Relaxed surfaces of SiGa2Ir2 (P-3m1)

Miller indices refer to the conventional cell with roughly a = 4.1 Å, c = 5.0 Å. A slab's termination, or an adsorbate's site, needn't be the most stable one. Unless it was free, the lattice is the bulk crystal's, which may come from another functional.

A (0001) slab (6 Ga, 6 Ir and 3 Si atoms), relaxed in PBEsol:
15
Lattice="4.0298 0 0 -2.0149 3.4899 0 0 0 29.0768" pbc="T T F"
Ga 0 2.327 7.243
Ir 2.015 1.163 8.321
Si 0 0 9.178
Ir 0 2.327 10.017
Ga 2.015 1.163 11.166
Ga 0 2.327 12.542
Ir 2.015 1.163 13.744
Si 0 0 14.538
Ir 0 2.327 15.333
Ga 2.015 1.163 16.535
Ga 0 2.327 17.911
Ir 2.015 1.163 19.059
Si 0 0 19.899
Ir 0 2.327 20.755
Ga 2.015 1.163 21.834

A (01-12) slab (12 Ga, 12 Ir and 6 Si atoms), relaxed in PBEsol:
30
Lattice="4.0298 0 0 0 8.8076 0 0 0 25.3048" pbc="T T F"
Ga 0 2.909 7.14
Ir 2.015 1.431 7.426
Ir 2.015 7.481 7.436
Si 0 8.797 7.377
Ga 0 5.911 7.558
Ga 2.015 5.805 9.3
Si 2.015 2.761 9.389
Ir 0 1.344 9.48
Ir 0 4.194 9.479
Ga 2.015 8.543 9.704
Ir 2.015 4.093 11.466
Ga 0 8.589 11.472
Si 0 5.517 11.576
Ir 2.015 6.913 11.67
Ga 0 2.457 11.777
Ga 2.015 2.564 13.527
Ir 0 6.916 13.635
Si 2.015 8.311 13.729
Ir 0 0.928 13.839
Ga 2.015 5.239 13.833
Ga 0 5.286 15.601
Ir 2.015 0.826 15.826
Ir 2.015 3.676 15.825
Si 0 2.26 15.916
Ga 0 8.024 16.005
Ga 2.015 7.917 17.747
Ir 0 3.59 17.879
Si 2.015 5.031 17.928
Ir 0 6.347 17.869
Ga 2.015 2.112 18.165
